Relaxed structures: P-4m2 AlGaAs2(112) [zincblende (110)] on Fd-3m MgAl2O4(110)

1 cell of AlGaAs2(112) on 1 of MgAl2O4(110), with [1-10] along [1-10]; the film is strained by +0.9% and +0.7% in the plane and −0.4% along its normal. The learned potential PET-MAD placed the film on the substrate, for up to three pairs of terminations. DFT then relaxed up to 6 Å on each side of the interface, with the rest of the substrate held and the rest of the film rigid, and the same atoms of each slab alone.

The strained slab of P-4m2 AlGaAs2(112) [zincblende (110)] alone (11 Al, 22 As and 11 Ga atoms), relaxed in r2SCAN+rVV10:
44
Lattice="5.7005 0 0 0 8.0617 0 0 0 33.6" pbc="T T F"
As 0.565 2.981 6.611
As 0.538 7.014 6.606
Ga 1.724 0.957 7.284
Al 1.721 5.005 7.29
Al 5.01 2.984 8.727
Ga 5 7.011 8.747
As 3.584 0.97 8.836
As 3.582 4.994 8.831
Al 2.132 0.968 10.834
As 0.692 2.974 10.793
Ga 2.119 4.993 10.833
As 0.703 7.018 10.799
As 3.57 0.949 12.811
Ga 4.979 2.977 12.808
As 3.568 5.003 12.807
Al 4.995 7.006 12.81
Ga 2.129 0.969 14.802
As 0.718 2.995 14.801
Al 2.144 4.998 14.804
As 0.72 7.003 14.806
As 3.568 0.987 16.796
Al 4.995 2.99 16.799
As 3.57 4.995 16.8
Ga 4.979 7.022 16.797
Al 2.144 0.982 18.793
As 0.72 2.987 18.794
Ga 2.129 5.014 18.791
As 0.718 7.04 18.79
As 3.57 0.979 20.789
Ga 4.979 3.006 20.786
As 3.568 5.032 20.785
Al 4.995 7.035 20.788
Ga 2.114 0.991 22.764
As 0.686 3.009 22.802
Al 2.127 5.011 22.759
As 0.703 7.024 22.787
As 3.583 5.006 24.748
As 3.58 0.982 24.764
Ga 5 7.029 24.843
Al 5.002 2.99 24.866
Al 1.725 0.967 26.317
Ga 1.722 5.016 26.304
As 0.566 2.992 26.973
As 0.535 7.015 26.986
